Relaxed structures: I41/amd TiO2(101) on P21/m PbTi3O7(100)

2 cells of TiO2(101) on 1 of PbTi3O7(100), with [010] along [010]; the film is strained by +4.7% and +0.6% in the plane and −2.3% along its normal. The learned potential PET-MAD placed the film on the substrate, for up to three pairs of terminations. DFT then relaxed up to 6 Å on each side of the interface, with the rest of the substrate held and the rest of the film rigid, and the same atoms of each slab alone.

The interface (90 O, 6 Pb and 42 Ti atoms), relaxed in r2SCAN+rVV10:
138
Lattice="3.8079 0 0 0 10.7219 0 0 0 53.76" pbc="T T F"
Pb 2.676 4.617 7.08
O 1.058 6.358 7.425
O 0.904 3.631 8.082
O 0.967 9.135 8.518
O 2.85 0.628 8.644
Ti 2.87 9.646 8.886
Ti 0.983 7.157 8.973
O 2.878 7.548 9.339
Ti 0.921 3.531 9.906
O 2.834 3.2 10.05
O 0.952 5.494 9.964
O 0.935 1.581 10.401
Ti 2.84 1.295 10.542
O 2.861 9.925 10.725
O 0.963 7.807 11.272
Ti 2.865 8.136 11.587
O 0.942 3.971 11.931
Ti 0.963 5.779 11.904
O 2.862 6.202 11.921
O 2.846 1.447 12.403
O 2.856 8.655 13.264
Pb 0.952 0.259 13.507
Pb 2.856 3.487 13.597
O 0.952 5.813 13.84
O 0.952 2.308 14.636
O 0.952 8.257 15.223
Ti 2.856 8.668 15.202
O 2.856 10.488 15.177
Ti 0.952 6.254 15.555
O 2.856 6.673 15.876
O 0.952 4.526 16.378
Ti 0.952 2.537 16.476
O 2.856 2.223 16.64
O 0.952 0.587 16.982
Ti 2.856 0.273 17.145
O 2.856 9.005 17.244
O 0.952 6.858 17.745
Ti 2.856 7.278 18.067
O 0.952 3.043 18.444
Ti 0.952 4.864 18.419
O 2.856 5.274 18.399
O 2.856 0.502 18.985
O 2.856 7.719 19.781
Pb 0.952 10.045 20.024
Pb 2.856 2.55 20.115
O 0.952 4.876 20.358
O 0.952 1.424 21.155
O 2.856 9.544 21.608
O 0.952 7.302 21.74
Ti 2.856 7.736 21.73
Ti 0.952 5.328 22.067
O 2.856 5.715 22.411
Ti 0.951 1.713 22.985
O 0.952 3.637 22.989
O 2.856 1.41 23.064
O 0.952 10.44 23.365
Ti 2.855 10.228 23.504
O 2.856 8.071 23.712
O 0.952 5.946 24.291
Ti 2.856 6.301 24.545
O 0.951 2.107 25.034
Ti 0.952 3.83 25.069
O 2.856 4.363 25.055
O 2.856 10.37 25.263
Pb 0.951 9.07 25.795
O 2.857 6.905 26.243
O 0.953 3.781 27.153
O 2.854 9.089 27.496
O 2.855 1.548 27.929
Ti 0.952 2.059 27.965
Ti 2.856 7.239 28.104
O 0.953 6.825 28.253
O 0.951 0.088 28.515
O 2.856 5.273 28.642
Ti 0.963 4.935 28.749
Ti 2.856 10.398 28.78
O 0.954 2.976 29.508
O 2.858 8.345 29.69
O 0.952 5.155 30.669
O 2.855 10.603 30.682
Ti 0.951 3.342 31.478
Ti 2.856 8.642 31.48
O 2.856 2.931 31.593
O 0.952 8.254 31.709
O 0.952 1.446 32.076
O 2.857 6.728 32.061
Ti 2.856 1.014 32.233
Ti 0.952 6.375 32.233
O 0.953 4.489 32.994
O 2.857 9.85 32.994
O 2.859 1.302 34.12
O 0.955 6.663 34.12
Ti 0.955 4.777 34.88
Ti 2.859 10.138 34.88
O 2.856 4.373 35.05
O 0.952 9.734 35.05
O 0.953 2.881 35.503
O 2.857 8.242 35.503
Ti 2.856 2.478 35.671
Ti 0.952 7.839 35.671
O 2.857 0.593 36.432
O 0.953 5.954 36.432
O 2.859 2.767 37.558
O 0.955 8.127 37.558
Ti 2.859 0.881 38.318
Ti 0.955 6.242 38.318
O 0.952 0.477 38.488
O 2.856 5.838 38.488
O 0.953 4.346 38.941
O 2.857 9.707 38.941
Ti 2.856 3.943 39.109
Ti 0.952 9.304 39.109
O 2.857 2.057 39.87
O 0.953 7.418 39.87
O 2.859 4.231 40.996
O 0.955 9.592 40.996
Ti 2.859 2.346 41.756
Ti 0.955 7.707 41.756
O 0.952 1.941 41.925
O 2.856 7.302 41.925
O 2.856 0.437 42.313
O 0.952 5.798 42.313
Ti 0.955 0.007 42.482
Ti 2.859 5.368 42.482
O 2.856 3.563 43.324
O 0.952 8.924 43.324
O 0.954 0.44 44.352
O 2.858 5.801 44.352
Ti 2.853 3.908 45.337
Ti 0.949 9.269 45.337
O 0.953 3.491 45.429
O 2.857 8.852 45.429
Ti 0.954 1.438 45.83
Ti 2.858 6.799 45.83
O 2.858 1.984 45.992
O 0.954 7.345 45.992
O 2.856 5.198 46.701
O 0.952 10.559 46.701

The strained slab of I41/amd TiO2(101) alone (48 O and 24 Ti atoms), relaxed in r2SCAN+rVV10:
72
Lattice="3.8079 0 0 0 10.7219 0 0 0 33.6" pbc="T T F"
O 0.956 3.543 7.093
O 2.858 8.904 7.093
O 2.86 1.386 7.804
O 0.954 6.747 7.804
Ti 0.955 1.944 7.95
Ti 2.858 7.304 7.95
O 2.858 5.247 8.363
O 0.955 10.608 8.363
Ti 0.961 4.84 8.461
Ti 2.858 10.201 8.461
O 0.958 2.923 9.437
O 2.858 8.284 9.437
O 0.954 5.171 10.466
O 2.859 10.532 10.466
Ti 0.952 3.374 11.307
Ti 2.859 8.736 11.307
O 2.86 2.939 11.469
O 0.955 8.3 11.469
O 0.955 1.423 11.883
O 2.86 6.784 11.883
Ti 2.859 1.037 12.036
Ti 0.955 6.398 12.036
O 0.956 4.512 12.797
O 2.86 9.873 12.797
O 2.862 1.325 13.923
O 0.958 6.686 13.923
Ti 0.958 4.801 14.683
Ti 2.862 10.162 14.683
O 2.859 4.396 14.853
O 0.955 9.757 14.853
O 0.956 2.905 15.306
O 2.86 8.265 15.306
Ti 2.859 2.502 15.474
Ti 0.955 7.863 15.474
O 2.86 0.616 16.235
O 0.956 5.977 16.235
O 2.862 2.79 17.361
O 0.958 8.151 17.361
Ti 2.862 0.905 18.121
Ti 0.958 6.266 18.121
O 0.955 0.5 18.291
O 2.859 5.861 18.291
O 0.956 4.369 18.744
O 2.86 9.73 18.744
Ti 2.859 3.967 18.912
Ti 0.955 9.328 18.912
O 2.86 2.081 19.673
O 0.956 7.442 19.673
O 2.862 4.255 20.799
O 0.958 9.616 20.799
Ti 2.862 2.369 21.559
Ti 0.958 7.73 21.559
O 0.955 1.965 21.729
O 2.859 7.326 21.729
O 2.859 0.46 22.117
O 0.955 5.821 22.117
Ti 0.958 0.031 22.285
Ti 2.862 5.392 22.285
O 2.859 3.587 23.128
O 0.955 8.948 23.128
O 0.956 0.464 24.155
O 2.86 5.825 24.155
Ti 2.856 3.932 25.14
Ti 0.952 9.293 25.14
O 0.956 3.515 25.233
O 2.86 8.876 25.233
Ti 0.957 1.462 25.633
Ti 2.861 6.823 25.633
O 2.861 2.008 25.795
O 0.957 7.368 25.795
O 2.859 5.222 26.504
O 0.955 10.583 26.504
